Relaxed structures from a DFT study of one Pd atom on free-standing monolayer 1H-MoSe2 with one Mo vacancy

They can include metastable forms and reference structures, such as a clean host or a free molecule. Learned potentials proposed many of the starting structures, and made any amorphous part.

A slab (Mo26PdSe54), relaxed in r2SCAN+rVV10:
81
Lattice="14.8664 8.5831 0 -14.8664 8.5831 0 0 0 17" pbc="T T F"
Se 13.034 7.526 6.678
Se -3.302 1.931 6.846
Se 9.836 7.606 6.812
Se -3.362 13.299 6.812
Se 0.021 13.342 6.846
Se 4.932 4.747 6.896
Se 8.217 4.744 6.857
Se -4.96 4.775 6.872
Se -1.65 4.804 6.88
Se 1.645 4.78 6.906
Se -9.905 7.619 6.906
Se -6.616 7.625 6.881
Se -3.315 7.634 6.872
Se -0.003 7.632 6.884
Se 3.295 7.624 6.881
Se 6.579 7.611 6.863
Se -8.29 10.481 6.896
Se -4.986 10.475 6.863
Se -1.665 10.481 6.855
Se 1.655 10.484 6.872
Se 4.954 10.479 6.872
Se 8.244 10.485 6.855
Se 3.335 13.336 6.88
Se 6.608 13.348 6.884
Se -0.028 1.912 7.012
Se 3.269 1.887 6.971
Se 1.642 16.187 7.011
Mo 11.509 8.559 8.419
Mo -1.7 14.271 8.419
Mo -6.605 5.717 8.538
Mo -3.313 5.737 8.537
Mo 6.591 5.714 8.533
Mo 9.883 5.706 8.484
Mo -4.965 8.583 8.532
Mo -1.663 8.59 8.529
Mo 1.648 8.588 8.538
Mo 4.95 8.576 8.533
Mo 8.23 8.571 8.511
Mo -6.623 11.435 8.533
Mo -3.329 11.426 8.511
Mo -0.016 11.436 8.512
Mo 3.312 11.429 8.537
Mo 6.607 11.431 8.529
Mo 9.896 11.435 8.513
Mo -1.716 2.942 8.566
Mo 1.633 2.947 8.622
Mo 4.951 2.859 8.577
Mo -0.004 5.743 8.56
Mo 3.3 5.735 8.557
Mo -11.498 8.524 8.622
Mo -8.25 8.574 8.557
Mo 1.689 14.21 8.566
Mo 4.972 14.292 8.56
Pd 0.499 0.288 8.775
Se 13.301 7.679 9.967
Se 9.915 7.617 10.136
Se -3.313 13.362 10.136
Se 3.312 1.912 10.249
Se -4.958 4.751 10.186
Se -1.678 4.825 10.23
Se 4.958 4.779 10.215
Se 8.259 4.769 10.177
Se -6.59 7.619 10.203
Se -3.314 7.644 10.192
Se 3.303 7.65 10.203
Se 6.606 7.622 10.188
Se -0.012 7.66 10.2
Se 11.54 10.441 10.152
Se -8.249 10.488 10.215
Se -4.963 10.494 10.188
Se -1.67 10.499 10.179
Se 1.635 10.498 10.186
Se 4.963 10.474 10.193
Se 8.257 10.472 10.179
Se 3.339 13.301 10.229
Se 6.627 13.326 10.201
Se -0.055 13.357 10.151
Se -0.029 2.091 10.322
Se 1.658 4.851 10.252
Se -9.836 7.594 10.252
Se 1.796 16.096 10.322

A slab (Mo26PdSe54), relaxed in r2SCAN+rVV10:
81
Lattice="14.8664 8.5831 0 -14.8664 8.5831 0 0 0 17" pbc="T T F"
Se -3.32 1.916 6.75
Se 0.022 2.094 6.677
Se -1.666 4.854 6.747
Se 9.829 7.598 6.747
Se -1.803 16.099 6.677
Se -8.266 4.772 6.823
Se -4.966 4.782 6.784
Se 1.671 4.828 6.769
Se 4.95 4.754 6.813
Se -6.613 7.625 6.811
Se 3.307 7.647 6.807
Se 6.583 7.622 6.796
Se -3.31 7.653 6.796
Se 0.005 7.663 6.799
Se -11.547 10.443 6.848
Se -8.264 10.475 6.82
Se -4.97 10.478 6.807
Se -1.642 10.501 6.813
Se 1.663 10.502 6.821
Se 4.956 10.497 6.811
Se 8.241 10.492 6.784
Se -6.635 13.33 6.799
Se -3.346 13.305 6.769
Se 0.048 13.361 6.848
Se -9.923 7.62 6.863
Se 3.306 13.365 6.863
Se -13.306 7.682 7.032
Pd -0.505 0.291 8.223
Mo -4.958 2.862 8.421
Mo 1.708 2.945 8.433
Mo -1.641 2.95 8.376
Mo -3.307 5.738 8.442
Mo -0.004 5.746 8.439
Mo 9.888 5.712 8.439
Mo 11.491 8.528 8.376
Mo 8.243 8.578 8.442
Mo -1.697 14.213 8.433
Mo -9.89 5.709 8.516
Mo -6.598 5.717 8.467
Mo 3.305 5.74 8.462
Mo 6.598 5.72 8.461
Mo -8.237 8.575 8.489
Mo -4.958 8.579 8.467
Mo -1.655 8.592 8.461
Mo 1.656 8.593 8.47
Mo 4.958 8.586 8.467
Mo -9.903 11.438 8.487
Mo -6.614 11.435 8.47
Mo -3.319 11.433 8.462
Mo 0.009 11.439 8.487
Mo 3.321 11.429 8.489
Mo 6.616 11.438 8.467
Mo -11.516 8.562 8.581
Mo 1.693 14.274 8.581
Se -3.276 1.891 10.027
Se 0.02 1.915 9.987
Se -1.649 16.19 9.987
Se -8.224 4.747 10.143
Se -4.939 4.75 10.103
Se -1.653 4.783 10.093
Se 1.643 4.807 10.119
Se 4.953 4.778 10.127
Se 8.251 4.768 10.115
Se -6.586 7.615 10.137
Se -3.302 7.628 10.118
Se -0.004 7.635 10.115
Se 3.308 7.637 10.127
Se 6.609 7.628 10.118
Se 9.898 7.622 10.093
Se -8.251 10.488 10.145
Se -4.961 10.482 10.127
Se -1.662 10.487 10.127
Se 1.658 10.484 10.145
Se 4.979 10.478 10.137
Se 8.283 10.485 10.103
Se -3.342 13.339 10.119
Se 3.295 1.934 10.154
Se -9.842 7.609 10.188
Se -0.028 13.345 10.154
Se 3.355 13.301 10.188
Se -13.04 7.528 10.323

A slab (Mo26PdSe54), relaxed in r2SCAN+rVV10:
81
Lattice="14.8664 8.5831 0 -14.8664 8.5831 0 0 0 17" pbc="T T F"
Se -13.035 7.528 6.676
Se 3.298 1.935 6.847
Se -9.838 7.609 6.813
Se -0.025 13.346 6.847
Se 3.359 13.302 6.812
Se -8.22 4.748 6.859
Se -4.936 4.75 6.898
Se -1.649 4.784 6.908
Se 1.646 4.808 6.882
Se 4.957 4.778 6.874
Se 8.254 4.768 6.887
Se -6.582 7.615 6.865
Se -3.299 7.628 6.884
Se -0.001 7.637 6.886
Se 3.311 7.638 6.874
Se 6.613 7.628 6.884
Se 9.901 7.622 6.909
Se -8.248 10.488 6.858
Se -4.958 10.482 6.875
Se -1.659 10.488 6.874
Se 1.661 10.485 6.857
Se 4.982 10.479 6.865
Se 8.287 10.485 6.898
Se -3.34 13.339 6.883
Se -3.272 1.891 6.973
Se 0.024 1.916 7.013
Se -1.646 16.19 7.013
Mo -11.514 8.562 8.419
Mo 1.696 14.275 8.419
Mo -9.886 5.71 8.486
Mo -6.594 5.717 8.535
Mo 3.309 5.741 8.539
Mo 6.601 5.72 8.541
Mo -8.234 8.575 8.513
Mo -4.954 8.579 8.536
Mo -1.652 8.592 8.54
Mo 1.66 8.594 8.531
Mo 4.961 8.586 8.535
Mo -9.9 11.438 8.515
Mo -6.611 11.435 8.532
Mo -3.316 11.433 8.54
Mo 0.012 11.441 8.514
Mo 3.325 11.429 8.512
Mo 6.62 11.438 8.535
Mo -4.955 2.862 8.58
Mo 1.712 2.946 8.567
Mo -1.637 2.951 8.624
Mo -3.303 5.738 8.559
Mo -0.001 5.748 8.562
Mo 9.89 5.712 8.563
Mo 11.495 8.528 8.624
Mo 8.247 8.578 8.56
Mo -1.694 14.213 8.568
Pd -0.503 0.292 8.776
Se -13.304 7.682 9.967
Se -9.92 7.62 10.138
Se 3.309 13.366 10.138
Se -8.263 4.772 10.178
Se -4.962 4.782 10.217
Se 1.674 4.829 10.231
Se 4.953 4.754 10.188
Se -6.61 7.625 10.191
Se 3.31 7.648 10.195
Se 6.586 7.623 10.206
Se -3.306 7.654 10.206
Se 0.009 7.664 10.202
Se -11.545 10.443 10.152
Se -8.262 10.475 10.181
Se -4.966 10.478 10.196
Se -1.639 10.502 10.189
Se 1.666 10.503 10.18
Se 4.959 10.497 10.19
Se 8.245 10.492 10.217
Se -6.632 13.33 10.204
Se -3.343 13.305 10.232
Se 0.051 13.362 10.152
Se -3.316 1.917 10.251
Se 0.025 2.095 10.323
Se -1.662 4.855 10.254
Se 9.833 7.598 10.254
Se -1.8 16.1 10.324
